Relaxed crystal structures

BaSrCuO3 (Imm2), relaxed in r2SCAN:
{"group": "Imm2", "cell": {"a": 3.664, "b": 4.028, "c": 12.861}, "sites": [["Ba", "2a", 0, 0, 0], ["Sr", "2a", 0, 0, 0.2921], ["Cu", "2a", 0, 0, 0.6478], ["O", "2a", 0, 0, 0.495], ["O", "2a", 0, 0, 0.7966], ["O", "2b", 0, 0.5, 0.6537]]}

BaGeO3 (R-3m), relaxed in r2SCAN:
{"group": "R-3m", "cell": {"a": 5.688, "c": 21.064}, "sites": [["Ba", "3a", 0, 0, 0], ["Ba", "6c", 0, 0, 0.2147], ["Ge", "3b", 0, 0, 0.5], ["Ge", "6c", 0, 0, 0.38], ["O", "9e", 0.5, 0, 0], ["O", "18h", 0.1476, 0.8524, 0.5585]]}

BaSrGe2O6 (Fm-3m), relaxed in r2SCAN:
{"group": "Fm-3m", "cell": {"a": 7.733}, "sites": [["Ba", "4a", 0, 0, 0], ["Sr", "4b", 0.5, 0.5, 0.5], ["Ge", "8c", 0.25, 0.25, 0.25], ["O", "24d", 0, 0.25, 0.25]]}

BaTa2O6 (P4/mmm), relaxed in r2SCAN:
{"group": "P4/mmm", "cell": {"a": 5.639, "c": 4.01}, "sites": [["Ba", "1a", 0, 0, 0], ["Ta", "2e", 0, 0.5, 0.5], ["O", "2f", 0, 0.5, 0], ["O", "4k", 0.242, 0.242, 0.5]]}

SrTa2O6 (P4/mmm), relaxed in r2SCAN:
{"group": "P4/mmm", "cell": {"a": 5.594, "c": 3.961}, "sites": [["Sr", "1a", 0, 0, 0], ["Ta", "2e", 0, 0.5, 0.5], ["O", "2f", 0, 0.5, 0], ["O", "4k", 0.238, 0.238, 0.5]]}

Ba2AlRuO6 (Fm-3m), relaxed in r2SCAN:
{"group": "Fm-3m", "cell": {"a": 7.897}, "sites": [["Ba", "8c", 0.25, 0.25, 0.25], ["Ru", "4a", 0, 0, 0], ["Al", "4b", 0.5, 0.5, 0.5], ["O", "24e", 0.2515, 0, 0]]}

Ba2AlRuO6 (P4/mmm), relaxed in r2SCAN:
{"group": "P4/mmm", "cell": {"a": 5.608, "c": 3.924}, "sites": [["Ba", "2e", 0, 0.5, 0.5], ["Ru", "1a", 0, 0, 0], ["Al", "1c", 0.5, 0.5, 0], ["O", "4j", 0.2485, 0.2485, 0], ["O", "1b", 0, 0, 0.5], ["O", "1d", 0.5, 0.5, 0.5]]}

Ba2BeWO6 (Fm-3m), relaxed in r2SCAN:
{"group": "Fm-3m", "cell": {"a": 7.897}, "sites": [["Ba", "8c", 0.25, 0.25, 0.25], ["W", "4a", 0, 0, 0], ["Be", "4b", 0.5, 0.5, 0.5], ["O", "24e", 0.2459, 0, 0]]}

Ba2AlAsO6 (Fm-3m), relaxed in r2SCAN:
{"group": "Fm-3m", "cell": {"a": 7.79}, "sites": [["Ba", "8c", 0.25, 0.25, 0.25], ["As", "4a", 0, 0, 0], ["Al", "4b", 0.5, 0.5, 0.5], ["O", "24e", 0.2436, 0, 0]]}
